Relaxed structures from a DFT study of interstitial H at the coincidence interface of C54 TiSi2(001) with Ta-terminated WC-type TaN(0001)

They can include metastable forms and reference structures, such as a clean host or a free molecule. Learned potentials proposed many of the starting structures, and made any amorphous part.

A slab (N57Si84Ta76Ti42), relaxed in r2SCAN with the first 59 atoms held:
259
Lattice="11.873 4.1324 0 2.3153 12.3972 0 0 0 34.83" pbc="T T F"
N 11.844 4.145 13.745
N 8.96 4.377 13.738
N 6.085 4.59 13.733
N 10.556 6.762 13.746
N 7.686 6.989 13.722
N 4.837 7.207 13.717
N 1.982 7.398 13.747
N 12.201 9.172 13.735
N 6.466 9.595 13.705
N 3.54 9.807 13.711
N 9.671 14.342 13.713
N 4.454 2.196 13.775
N 1.575 2.393 13.783
N 3.201 4.788 13.755
N 9.325 9.377 13.777
N 10.945 11.767 13.788
N 8.063 11.978 13.762
N 5.159 12.203 13.761
N 12.563 14.166 13.763
Ta 7.452 3.585 15.12
Ta 4.952 8.907 15.101
Ta 4.6 3.892 15.247
Ta 1.677 4.059 15.21
Ta 11.893 5.793 15.221
Ta 8.993 6.063 15.205
Ta 6.201 6.26 15.228
Ta 3.402 6.442 15.21
Ta 10.73 8.451 15.205
Ta 7.803 8.623 15.22
Ta 2.095 9.028 15.248
Ta 12.369 10.837 15.216
Ta 6.556 11.261 15.179
Ta 3.634 11.432 15.209
Ta 11.091 13.462 15.218
Ta 8.157 13.649 15.183
Ta 2.965 1.464 15.34
Ta 9.436 11.041 15.331
Ta 12.641 15.888 15.252
Si 10.111 5.504 17.448
Si 2.297 7.098 17.423
Si 11.968 9.564 17.449
Si 7.32 9.838 17.435
Si 5.025 10.939 17.399
Si 9.688 13.972 17.405
Si 5.088 2.686 17.46
Si 5.08 5.472 17.479
Si 7.348 7.04 17.46
Si 12.4 7.008 17.458
Ti 7.539 4.386 17.619
Ti 4.884 8.118 17.614
Si 2.646 9.87 17.597
Si 12.076 15.005 17.581
Ti 2.792 4.176 17.679
Ti 9.619 8.371 17.657
Ti 11.904 12.332 17.666
Ti 2.766 12.532 17.655
Ti 7.364 12.45 17.655
Si 2.771 1.491 17.88
Si 9.625 11.016 17.877
Ta 2.973 1.469 6.51
Ta 7.47 3.642 6.503
Ta 4.588 3.86 6.507
Ta 1.707 4.078 6.51
Ta 11.966 5.819 6.509
Ta 9.086 6.036 6.504
Ta 6.204 6.253 6.501
Ta 3.323 6.47 6.504
Ta 10.701 8.429 6.508
Ta 7.821 8.647 6.503
Ta 4.939 8.864 6.5
Ta 2.058 9.081 6.504
Ta 12.316 10.82 6.508
Ta 9.436 11.039 6.509
Ta 6.555 11.258 6.506
Ta 3.674 11.475 6.506
Ta 11.05 13.43 6.507
Ta 8.169 13.648 6.508
Ta 12.666 15.823 6.506
N 4.471 2.192 7.983
N 1.591 2.411 7.985
N 11.849 4.152 7.981
N 8.969 4.368 7.977
N 6.086 4.585 7.976
N 3.206 4.802 7.981
N 10.585 6.762 7.981
N 7.704 6.979 7.975
N 4.822 7.195 7.974
N 1.941 7.413 7.979
N 12.2 9.153 7.983
N 9.32 9.373 7.981
N 6.439 9.59 7.975
N 3.556 9.807 7.976
N 10.934 11.763 7.983
N 8.055 11.981 7.982
N 5.172 12.2 7.981
N 12.549 14.155 7.979
N 9.668 14.371 7.98
Ta 2.971 1.469 9.411
Ta 7.468 3.642 9.397
Ta 4.586 3.859 9.404
Ta 1.706 4.077 9.408
Ta 11.964 5.819 9.407
Ta 9.084 6.036 9.399
Ta 6.204 6.253 9.395
Ta 3.322 6.469 9.399
Ta 10.7 8.429 9.405
Ta 7.821 8.647 9.398
Ta 4.939 8.864 9.392
Ta 2.058 9.08 9.4
Ta 12.316 10.82 9.406
Ta 9.436 11.039 9.409
Ta 6.554 11.258 9.401
Ta 3.672 11.475 9.402
Ta 11.05 13.429 9.404
Ta 8.168 13.647 9.404
Ta 12.665 15.823 9.402
N 4.823 7.195 10.845
N 6.442 9.592 10.847
N 3.555 9.808 10.849
N 4.466 2.191 10.867
N 1.59 2.409 10.869
N 11.846 4.152 10.86
N 8.968 4.368 10.852
N 6.084 4.584 10.852
N 3.205 4.799 10.859
N 10.582 6.762 10.859
N 7.703 6.98 10.851
N 1.944 7.412 10.858
N 12.2 9.154 10.862
N 9.322 9.376 10.861
N 10.935 11.761 10.864
N 8.057 11.98 10.861
N 5.171 12.204 10.863
N 12.551 14.155 10.859
N 9.668 14.368 10.854
Ta 2.965 1.468 12.335
Ta 7.466 3.639 12.291
Ta 4.583 3.855 12.313
Ta 1.704 4.075 12.317
Ta 11.957 5.819 12.316
Ta 9.082 6.037 12.303
Ta 6.2 6.252 12.294
Ta 3.327 6.464 12.304
Ta 10.699 8.433 12.312
Ta 7.825 8.654 12.299
Ta 4.942 8.866 12.281
Ta 2.059 9.081 12.308
Ta 12.321 10.821 12.314
Ta 9.443 11.039 12.332
Ta 6.557 11.261 12.303
Ta 3.67 11.477 12.304
Ta 11.054 13.424 12.311
Ta 8.168 13.643 12.307
Ta 12.662 15.821 12.311
Ti 3.798 6.252 19.621
Ti 8.615 6.254 19.614
Si 8.682 3.504 19.705
Si 6.185 4.843 19.677
Si 10.97 4.833 19.726
Si 1.407 4.881 19.703
Si 11 7.625 19.681
Si 6.231 7.661 19.682
Si 3.726 8.992 19.709
Ti 6.154 10.381 19.693
Si 13.295 11.801 19.732
Ti 8.563 14.519 19.701
Ti 1.461 2.148 19.808
Si 3.918 3.482 19.781
Si 8.49 9.029 19.769
Ti 10.944 10.355 19.803
Si 3.853 11.783 19.795
Si 8.53 11.793 19.827
Si 6.193 13.11 19.83
Si 10.86 13.118 19.808
Ti 13.298 14.515 19.787
Si 6.274 3.529 21.837
Si 3.78 4.883 21.838
Si 8.561 4.874 21.821
Ti 6.198 6.248 21.81
Si 3.844 7.63 21.833
Si 8.616 7.627 21.827
Si 6.132 8.973 21.833
Si 1.438 0.725 21.905
Ti 3.844 2.129 21.917
Si 1.502 3.551 21.909
Ti 1.432 6.255 21.888
Ti 10.973 6.251 21.867
Si 10.906 8.953 21.906
Ti 3.784 10.366 21.884
Ti 8.555 10.376 21.908
Si 6.187 11.74 21.89
Si 10.964 11.774 21.906
Si 13.264 13.119 21.908
Si 8.521 13.156 21.894
Ti 10.936 14.533 21.89
Si 13.329 15.909 21.907
Si 7.423 5.591 23.936
Si 4.983 6.903 23.943
Si 0.305 1.441 24.037
Si 2.603 2.811 24.041
Si 7.368 2.787 23.964
Ti 5.023 4.185 23.966
Ti 9.756 4.185 24
Si 2.654 5.563 24.032
Si 9.734 6.943 23.987
Ti 2.643 8.327 24.012
Ti 7.379 8.316 23.963
Ti 12.143 8.316 24.041
Si 5.03 9.7 23.965
Si 9.801 9.712 24.015
Si 2.565 11.058 24.048
Si 7.334 11.069 23.994
Ti 9.732 12.444 24.004
Ti 4.981 12.454 24.003
Si 7.38 13.835 23.998
Si 12.115 11.081 24.064
Si 12.153 13.828 24.059
Si 2.659 1.428 26.142
Si 4.982 2.802 26.108
Ti 7.392 4.181 26.063
Si 5.079 5.546 26.093
Si 9.732 5.598 26.112
Si 2.758 6.942 26.092
Si 7.327 6.942 26.097
Ti 4.999 8.312 26.078
Si 7.392 9.705 26.103
Si 12.026 9.687 26.134
Si 4.974 11.034 26.097
Si 9.711 11.082 26.149
Ti 7.361 12.454 26.123
Si 9.777 13.85 26.105
Ti 2.624 4.189 26.217
Si 12.096 6.942 26.21
Ti 9.745 8.319 26.17
Si 2.679 9.69 26.242
Ti 2.571 12.455 26.224
Si 12.043 15.209 26.181
Ti 12.156 12.449 26.277
Si 1.539 6.173 27.965
Si 3.925 3.402 28.236
Si 6.215 4.695 28.249
Ti 8.45 6.292 28.235
Si 8.419 9.029 28.222
Si 3.965 11.625 28.227
Si 6.083 13.147 28.219
Ti 8.482 14.455 28.221
Ti 1.406 1.95 28.276
Si 8.519 3.562 28.296
Si 10.695 5.056 28.262
Ti 4.059 6.261 28.262
Si 11.1 7.643 28.331
Si 6.204 7.819 28.251
Ti 10.858 10.377 28.317
Ti 6.231 10.457 28.256
Si 8.573 11.72 28.26
Si 10.644 13.143 28.299
Ti 13.313 14.644 28.298
Si 3.903 8.957 28.369
Si 12.648 12.28 29.052

A slab (HN57Si84Ta76Ti42), relaxed in r2SCAN with the first 59 atoms held:
260
Lattice="11.873 4.1324 0 2.3153 12.3972 0 0 0 34.83" pbc="T T F"
N 11.844 4.145 13.745
N 8.96 4.377 13.738
N 6.085 4.59 13.733
N 10.556 6.762 13.746
N 7.686 6.989 13.722
N 4.837 7.207 13.717
N 1.982 7.398 13.747
N 12.201 9.172 13.735
N 6.466 9.595 13.705
N 3.54 9.807 13.711
N 9.671 14.342 13.713
N 4.454 2.196 13.775
N 1.575 2.393 13.783
N 3.201 4.788 13.755
N 9.325 9.377 13.777
N 10.945 11.767 13.788
N 8.063 11.978 13.762
N 5.159 12.203 13.761
N 12.563 14.166 13.763
Ta 7.452 3.585 15.12
Ta 4.952 8.907 15.101
Ta 4.6 3.892 15.247
Ta 1.677 4.059 15.21
Ta 11.893 5.793 15.221
Ta 8.993 6.063 15.205
Ta 6.201 6.26 15.228
Ta 3.402 6.442 15.21
Ta 10.73 8.451 15.205
Ta 7.803 8.623 15.22
Ta 2.095 9.028 15.248
Ta 12.369 10.837 15.216
Ta 6.556 11.261 15.179
Ta 3.634 11.432 15.209
Ta 11.091 13.462 15.218
Ta 8.157 13.649 15.183
Ta 2.965 1.464 15.34
Ta 9.436 11.041 15.331
Ta 12.641 15.888 15.252
Si 10.111 5.504 17.448
Si 2.297 7.098 17.423
Si 11.968 9.564 17.449
Si 7.32 9.838 17.435
Si 5.025 10.939 17.399
Si 9.688 13.972 17.405
Si 5.088 2.686 17.46
Si 5.08 5.472 17.479
Si 7.348 7.04 17.46
Si 12.4 7.008 17.458
Ti 7.539 4.386 17.619
Ti 4.884 8.118 17.614
Si 2.646 9.87 17.597
Si 12.076 15.005 17.581
Ti 2.792 4.176 17.679
Ti 9.619 8.371 17.657
Ti 11.904 12.332 17.666
Ti 2.766 12.532 17.655
Ti 7.364 12.45 17.655
Si 2.771 1.491 17.88
Si 9.625 11.016 17.877
Ta 2.973 1.469 6.51
Ta 7.47 3.642 6.503
Ta 4.588 3.86 6.507
Ta 1.707 4.078 6.51
Ta 11.966 5.819 6.509
Ta 9.086 6.036 6.504
Ta 6.204 6.253 6.501
Ta 3.323 6.47 6.504
Ta 10.701 8.429 6.508
Ta 7.821 8.647 6.503
Ta 4.939 8.864 6.5
Ta 2.058 9.081 6.504
Ta 12.316 10.82 6.508
Ta 9.436 11.039 6.509
Ta 6.555 11.258 6.506
Ta 3.674 11.475 6.505
Ta 11.05 13.43 6.507
Ta 8.169 13.648 6.508
Ta 12.666 15.823 6.506
N 4.471 2.192 7.983
N 1.591 2.411 7.985
N 11.849 4.152 7.981
N 8.969 4.368 7.977
N 6.086 4.585 7.976
N 3.206 4.802 7.981
N 10.585 6.762 7.981
N 7.704 6.979 7.975
N 4.822 7.195 7.974
N 1.941 7.413 7.979
N 12.2 9.153 7.983
N 9.32 9.373 7.981
N 6.439 9.59 7.975
N 3.556 9.807 7.976
N 10.934 11.763 7.983
N 8.055 11.981 7.982
N 5.172 12.2 7.981
N 12.549 14.155 7.979
N 9.668 14.371 7.98
Ta 2.971 1.469 9.411
Ta 7.468 3.642 9.397
Ta 4.586 3.859 9.404
Ta 1.706 4.077 9.408
Ta 11.964 5.819 9.407
Ta 9.084 6.036 9.399
Ta 6.204 6.253 9.395
Ta 3.322 6.469 9.399
Ta 10.7 8.429 9.405
Ta 7.821 8.647 9.398
Ta 4.939 8.864 9.392
Ta 2.058 9.08 9.4
Ta 12.316 10.82 9.406
Ta 9.436 11.039 9.409
Ta 6.554 11.258 9.401
Ta 3.672 11.475 9.401
Ta 11.05 13.429 9.404
Ta 8.168 13.647 9.404
Ta 12.665 15.823 9.402
N 4.823 7.195 10.845
N 6.442 9.592 10.847
N 3.555 9.808 10.849
N 4.466 2.191 10.867
N 1.59 2.409 10.869
N 11.846 4.152 10.86
N 8.968 4.368 10.852
N 6.084 4.584 10.852
N 3.205 4.799 10.859
N 10.582 6.762 10.859
N 7.703 6.98 10.851
N 1.944 7.412 10.858
N 12.2 9.154 10.862
N 9.322 9.376 10.861
N 10.935 11.761 10.864
N 8.057 11.98 10.861
N 5.171 12.204 10.863
N 12.551 14.155 10.859
N 9.668 14.368 10.855
Ta 2.965 1.468 12.335
Ta 7.467 3.639 12.291
Ta 4.583 3.855 12.313
Ta 1.704 4.075 12.317
Ta 11.957 5.819 12.316
Ta 9.082 6.037 12.303
Ta 6.2 6.252 12.294
Ta 3.327 6.464 12.304
Ta 10.699 8.433 12.312
Ta 7.825 8.654 12.299
Ta 4.942 8.866 12.281
Ta 2.059 9.081 12.308
Ta 12.321 10.821 12.314
Ta 9.443 11.039 12.332
Ta 6.557 11.261 12.303
Ta 3.67 11.477 12.304
Ta 11.054 13.424 12.311
Ta 8.168 13.643 12.307
Ta 12.662 15.821 12.311
Ti 3.793 6.25 19.616
Ti 8.613 6.26 19.621
Si 8.684 3.513 19.707
Si 6.184 4.843 19.689
Si 10.971 4.842 19.719
Si 1.406 4.873 19.684
Si 10.999 7.63 19.684
Si 6.23 7.659 19.692
Si 3.729 8.993 19.701
Ti 6.157 10.379 19.7
Si 13.296 11.809 19.715
Ti 8.564 14.52 19.72
Ti 1.456 2.145 19.794
Si 3.914 3.471 19.78
Si 8.492 9.033 19.781
Ti 10.948 10.36 19.801
Si 3.855 11.779 19.787
Si 8.537 11.792 19.838
Si 6.192 13.105 19.834
Si 10.866 13.126 19.809
Ti 13.299 14.521 19.771
Si 3.798 4.877 21.833
Si 8.541 4.88 21.831
Ti 6.203 6.248 21.833
Ti 1.43 6.252 21.838
Si 3.852 7.628 21.817
Si 8.609 7.633 21.85
Si 1.454 0.728 21.886
Ti 3.868 2.119 21.922
Si 1.503 3.545 21.88
Si 6.277 3.53 21.879
Ti 10.964 6.252 21.864
Si 6.14 8.969 21.858
Si 10.895 8.959 21.896
Ti 3.798 10.368 21.872
Ti 8.55 10.376 21.937
Si 6.212 11.741 21.905
Si 10.946 11.781 21.903
Si 8.515 13.148 21.931
Si 13.269 13.125 21.868
Ti 10.914 14.548 21.89
Si 13.32 15.909 21.877
Si 0.305 1.432 23.994
Si 2.605 2.783 23.982
Ti 4.998 4.182 23.995
Ti 9.769 4.199 23.976
Si 2.663 5.588 23.953
Si 7.427 5.575 24.004
Si 4.978 6.933 23.95
Si 9.722 6.94 24.006
Ti 2.634 8.319 23.971
Ti 7.383 8.314 24.007
Ti 12.148 8.311 24.006
Si 5.036 9.723 23.974
Si 12.108 11.041 23.978
Si 2.578 11.075 23.995
Ti 4.986 12.45 23.997
Ti 9.755 12.471 24.039
Si 12.147 13.842 23.974
Si 7.36 2.802 24.051
Si 9.783 9.692 24.057
Si 7.367 11.104 24.074
Si 7.405 13.839 24.079
Si 2.717 1.44 26.116
Ti 2.639 4.173 26.076
Si 4.956 5.607 26.113
Si 9.758 5.567 26.099
Si 12.093 6.922 26.126
Si 2.578 6.953 26.101
Ti 4.997 8.331 26.099
Si 2.673 9.686 26.118
Si 7.293 9.717 26.11
Si 12.204 9.684 26.124
Si 4.995 11.076 26.122
Si 9.898 11.078 26.114
Ti 12.138 12.462 26.093
Si 12.108 15.189 26.084
Si 4.972 2.816 26.192
Ti 7.359 4.202 26.226
Si 7.21 6.912 26.157
Ti 9.732 8.298 26.24
Ti 2.598 12.454 26.164
Ti 7.421 12.462 26.288
Si 9.813 13.831 26.256
H 8.447 7.82 27.476
Si 8.685 10.311 27.98
Ti 1.396 2.009 28.215
Si 8.778 3.342 28.227
Si 10.75 4.958 28.235
Ti 8.475 6.175 28.206
Si 3.906 11.659 28.234
Ti 13.397 14.629 28.216
Ti 6.267 2.265 28.302
Si 3.762 3.536 28.313
Si 1.466 4.643 28.288
Si 5.906 5.058 28.282
Ti 3.631 6.256 28.256
Si 11.098 7.562 28.278
Si 1.479 7.876 28.279
Si 3.786 8.944 28.265
Ti 6.151 10.375 28.299
Ti 11.213 10.414 28.289
Si 5.907 13.148 28.317
Si 6.008 7.657 28.423
Si 11.067 13.102 28.389
Si 7.925 12.304 29.047

A slab (N57Si84Ta76Ti42), relaxed in r2SCAN with the first 59 atoms held:
259
Lattice="11.873 4.1324 0 2.3153 12.3972 0 0 0 34.83" pbc="T T F"
N 11.844 4.145 13.745
N 8.96 4.377 13.738
N 6.085 4.59 13.733
N 10.556 6.762 13.746
N 7.686 6.989 13.722
N 4.837 7.207 13.717
N 1.982 7.398 13.747
N 12.201 9.172 13.735
N 6.466 9.595 13.705
N 3.54 9.807 13.711
N 9.671 14.342 13.713
N 4.454 2.196 13.775
N 1.575 2.393 13.783
N 3.201 4.788 13.755
N 9.325 9.377 13.777
N 10.945 11.767 13.788
N 8.063 11.978 13.762
N 5.159 12.203 13.761
N 12.563 14.166 13.763
Ta 7.452 3.585 15.12
Ta 4.952 8.907 15.101
Ta 4.6 3.892 15.247
Ta 1.677 4.059 15.21
Ta 11.893 5.793 15.221
Ta 8.993 6.063 15.205
Ta 6.201 6.26 15.228
Ta 3.402 6.442 15.21
Ta 10.73 8.451 15.205
Ta 7.803 8.623 15.22
Ta 2.095 9.028 15.248
Ta 12.369 10.837 15.216
Ta 6.556 11.261 15.179
Ta 3.634 11.432 15.209
Ta 11.091 13.462 15.218
Ta 8.157 13.649 15.183
Ta 2.965 1.464 15.34
Ta 9.436 11.041 15.331
Ta 12.641 15.888 15.252
Si 10.111 5.504 17.448
Si 2.297 7.098 17.423
Si 11.968 9.564 17.449
Si 7.32 9.838 17.435
Si 5.025 10.939 17.399
Si 9.688 13.972 17.405
Si 5.088 2.686 17.46
Si 5.08 5.472 17.479
Si 7.348 7.04 17.46
Si 12.4 7.008 17.458
Ti 7.539 4.386 17.619
Ti 4.884 8.118 17.614
Si 2.646 9.87 17.597
Si 12.076 15.005 17.581
Ti 2.792 4.176 17.679
Ti 9.619 8.371 17.657
Ti 11.904 12.332 17.666
Ti 2.766 12.532 17.655
Ti 7.364 12.45 17.655
Si 2.771 1.491 17.88
Si 9.625 11.016 17.877
Ta 2.973 1.469 6.51
Ta 7.47 3.642 6.503
Ta 4.588 3.86 6.507
Ta 1.707 4.078 6.51
Ta 11.966 5.819 6.509
Ta 9.086 6.036 6.504
Ta 6.204 6.253 6.501
Ta 3.323 6.47 6.504
Ta 10.701 8.429 6.508
Ta 7.821 8.647 6.503
Ta 4.939 8.864 6.5
Ta 2.058 9.081 6.504
Ta 12.316 10.82 6.508
Ta 9.436 11.039 6.509
Ta 6.555 11.258 6.506
Ta 3.674 11.475 6.505
Ta 11.05 13.43 6.507
Ta 8.169 13.648 6.508
Ta 12.666 15.823 6.506
N 4.471 2.192 7.983
N 1.591 2.411 7.985
N 11.849 4.152 7.981
N 8.969 4.368 7.977
N 6.086 4.585 7.976
N 3.206 4.802 7.981
N 10.585 6.762 7.981
N 7.704 6.979 7.975
N 4.822 7.195 7.974
N 1.941 7.413 7.979
N 12.2 9.153 7.983
N 9.32 9.373 7.981
N 6.439 9.59 7.975
N 3.556 9.807 7.976
N 10.934 11.763 7.983
N 8.055 11.981 7.982
N 5.172 12.2 7.981
N 12.549 14.155 7.979
N 9.668 14.371 7.98
Ta 2.971 1.469 9.411
Ta 7.468 3.642 9.397
Ta 4.586 3.859 9.404
Ta 1.706 4.077 9.408
Ta 11.964 5.819 9.407
Ta 9.084 6.036 9.399
Ta 6.204 6.253 9.395
Ta 3.322 6.469 9.399
Ta 10.7 8.429 9.405
Ta 7.821 8.647 9.398
Ta 4.939 8.864 9.392
Ta 2.058 9.08 9.4
Ta 12.316 10.82 9.406
Ta 9.436 11.039 9.409
Ta 6.554 11.258 9.401
Ta 3.672 11.475 9.401
Ta 11.05 13.429 9.404
Ta 8.168 13.647 9.404
Ta 12.665 15.823 9.402
N 4.823 7.195 10.845
N 6.442 9.592 10.847
N 3.555 9.808 10.849
N 4.466 2.191 10.867
N 1.59 2.409 10.869
N 11.846 4.152 10.86
N 8.968 4.368 10.852
N 6.084 4.584 10.852
N 3.205 4.799 10.859
N 10.582 6.762 10.859
N 7.703 6.98 10.851
N 1.944 7.412 10.858
N 12.2 9.154 10.862
N 9.322 9.376 10.861
N 10.935 11.761 10.864
N 8.057 11.98 10.861
N 5.171 12.204 10.863
N 12.551 14.155 10.859
N 9.668 14.368 10.854
Ta 2.965 1.468 12.335
Ta 7.467 3.639 12.291
Ta 4.583 3.855 12.313
Ta 1.704 4.075 12.317
Ta 11.957 5.819 12.316
Ta 9.082 6.037 12.303
Ta 6.2 6.252 12.294
Ta 3.327 6.464 12.304
Ta 10.699 8.433 12.312
Ta 7.825 8.654 12.299
Ta 4.942 8.866 12.281
Ta 2.059 9.081 12.308
Ta 12.321 10.821 12.314
Ta 9.443 11.039 12.332
Ta 6.557 11.261 12.303
Ta 3.67 11.477 12.304
Ta 11.054 13.424 12.311
Ta 8.168 13.643 12.307
Ta 12.662 15.821 12.311
Ti 3.794 6.25 19.617
Ti 8.614 6.26 19.622
Si 8.683 3.514 19.707
Si 6.185 4.845 19.692
Si 10.972 4.843 19.717
Si 1.406 4.874 19.683
Si 11 7.631 19.681
Si 6.231 7.657 19.696
Si 3.727 8.99 19.703
Ti 6.155 10.377 19.703
Si 13.294 11.807 19.715
Ti 8.563 14.519 19.721
Ti 1.458 2.145 19.793
Si 3.914 3.472 19.78
Si 8.491 9.031 19.781
Ti 10.947 10.36 19.8
Si 3.853 11.778 19.788
Si 8.535 11.792 19.838
Si 6.189 13.102 19.835
Si 10.864 13.125 19.808
Ti 13.298 14.52 19.769
Si 3.799 4.878 21.835
Si 8.539 4.881 21.834
Ti 6.2 6.25 21.844
Ti 1.431 6.254 21.839
Si 3.852 7.627 21.822
Si 8.609 7.633 21.85
Si 1.457 0.726 21.882
Ti 3.867 2.118 21.922
Si 1.502 3.546 21.875
Si 6.277 3.53 21.879
Ti 10.961 6.254 21.859
Si 6.136 8.969 21.864
Si 10.893 8.96 21.891
Ti 3.802 10.364 21.873
Ti 8.548 10.377 21.935
Si 6.215 11.741 21.912
Si 10.943 11.78 21.902
Si 8.511 13.147 21.931
Si 13.271 13.125 21.865
Ti 10.913 14.546 21.887
Si 13.313 15.91 21.87
Si 0.304 1.443 23.974
Si 2.608 2.791 23.98
Si 7.358 2.797 24.043
Ti 5.003 4.183 23.994
Ti 9.773 4.196 23.976
Si 2.667 5.59 23.952
Si 7.425 5.575 24.005
Si 4.977 6.943 23.975
Si 9.726 6.94 24.013
Ti 2.625 8.314 23.971
Ti 7.389 8.315 24.005
Ti 12.144 8.316 23.999
Si 5.036 9.714 23.998
Si 12.105 11.039 23.976
Si 2.577 11.073 23.966
Ti 4.978 12.446 24.001
Ti 9.748 12.467 24.038
Si 12.138 13.832 23.97
Si 9.782 9.692 24.052
Si 7.357 11.084 24.081
Si 7.396 13.831 24.082
Si 2.705 1.452 26.111
Ti 2.633 4.182 26.077
Si 4.979 5.602 26.104
Si 9.778 5.558 26.118
Si 2.572 6.95 26.106
Si 12.1 6.923 26.114
Si 2.632 9.714 26.093
Si 7.272 9.678 26.125
Si 12.186 9.679 26.122
Si 4.954 11.082 26.141
Si 9.874 11.074 26.113
Ti 2.605 12.455 26.1
Ti 12.115 12.453 26.092
Si 12.091 15.178 26.083
Si 4.972 2.817 26.188
Ti 7.372 4.199 26.212
Si 7.334 6.946 26.182
Ti 4.985 8.321 26.158
Ti 9.739 8.311 26.215
Ti 7.398 12.447 26.29
Si 9.795 13.831 26.256
Si 8.647 10.287 27.973
Ti 1.409 2.063 28.229
Si 8.763 3.365 28.216
Si 10.89 4.877 28.201
Ti 3.704 6.297 28.235
Si 11.036 7.527 28.237
Si 3.66 9.037 28.213
Si 3.803 11.729 28.249
Ti 13.342 14.59 28.247
Ti 6.24 2.248 28.307
Si 3.774 3.563 28.298
Si 1.452 4.708 28.26
Si 5.947 5.064 28.252
Ti 8.527 6.087 28.252
Si 6.357 7.651 28.311
Ti 6.095 10.376 28.309
Ti 11.167 10.398 28.284
Si 13.326 11.948 28.257
Si 5.881 13.141 28.307
Si 11.019 13.098 28.379
Si 7.89 12.275 29.047
